Relaxed structures from a DFT study of a free-standing (001) film of 4 cation layers cut from α-PbO2-type (Pbcn) GeO2; indexed on a 4.3 × 5.3 × 4.8 Å cell, bare

They can include metastable forms, forms that only their symmetry keeps from distorting, and reference structures, such as a clean host or a free molecule. Many lattices were held, and may come from another functional. Learned potentials proposed many of the starting structures, and made any amorphous part.

A film (8 Ge and 16 O atoms), relaxed in r2SCAN+rVV10:
24
Lattice="4.3053 0 0 0 5.3237 0 0 0 22.9" pbc="T T F"
O 3.426 2.535 6.999
O 3.36 5.197 6.999
Ge 4.148 1.185 7.918
Ge 2.638 3.847 7.918
O 1.344 1.992 8.574
O 1.136 4.653 8.574
O 3.435 0.658 9.515
O 3.351 3.32 9.515
Ge 2.214 1.851 10.233
Ge 0.267 4.513 10.233
O 1.152 0.601 11.077
O 1.328 3.263 11.077
O 3.305 2.064 11.823
O 3.481 4.726 11.823
Ge 0.061 0.815 12.666
Ge 2.419 3.476 12.666
O 1.282 2.007 13.385
O 1.198 4.669 13.385
O 3.496 0.674 14.325
O 3.289 3.336 14.325
Ge 1.995 1.477 14.981
Ge 0.486 4.138 14.981
O 1.272 0.127 15.901
O 1.208 2.789 15.901

A film (8 Ge and 16 O atoms), relaxed in r2SCAN+rVV10:
24
Lattice="4.3053 0 0 0 5.3237 0 0 0 23.1" pbc="T T F"
O 3.56 1.808 6.984
O 2.889 4.47 6.984
Ge 3.811 0.362 7.918
Ge 2.639 3.024 7.918
O 1.345 2.058 8.644
O 0.799 4.72 8.644
O 3.123 0.469 9.603
O 3.327 3.131 9.603
Ge 2.087 1.835 10.341
Ge 0.058 4.497 10.341
O 0.919 0.659 11.135
O 1.225 3.32 11.135
O 3.072 1.992 11.965
O 3.378 4.653 11.965
Ge 4.239 0.815 12.759
Ge 2.21 3.477 12.759
O 0.97 2.181 13.497
O 1.174 4.843 13.497
O 3.498 0.592 14.456
O 2.952 3.254 14.456
Ge 1.658 2.287 15.182
Ge 0.486 4.949 15.182
O 1.408 0.841 16.116
O 0.736 3.503 16.116
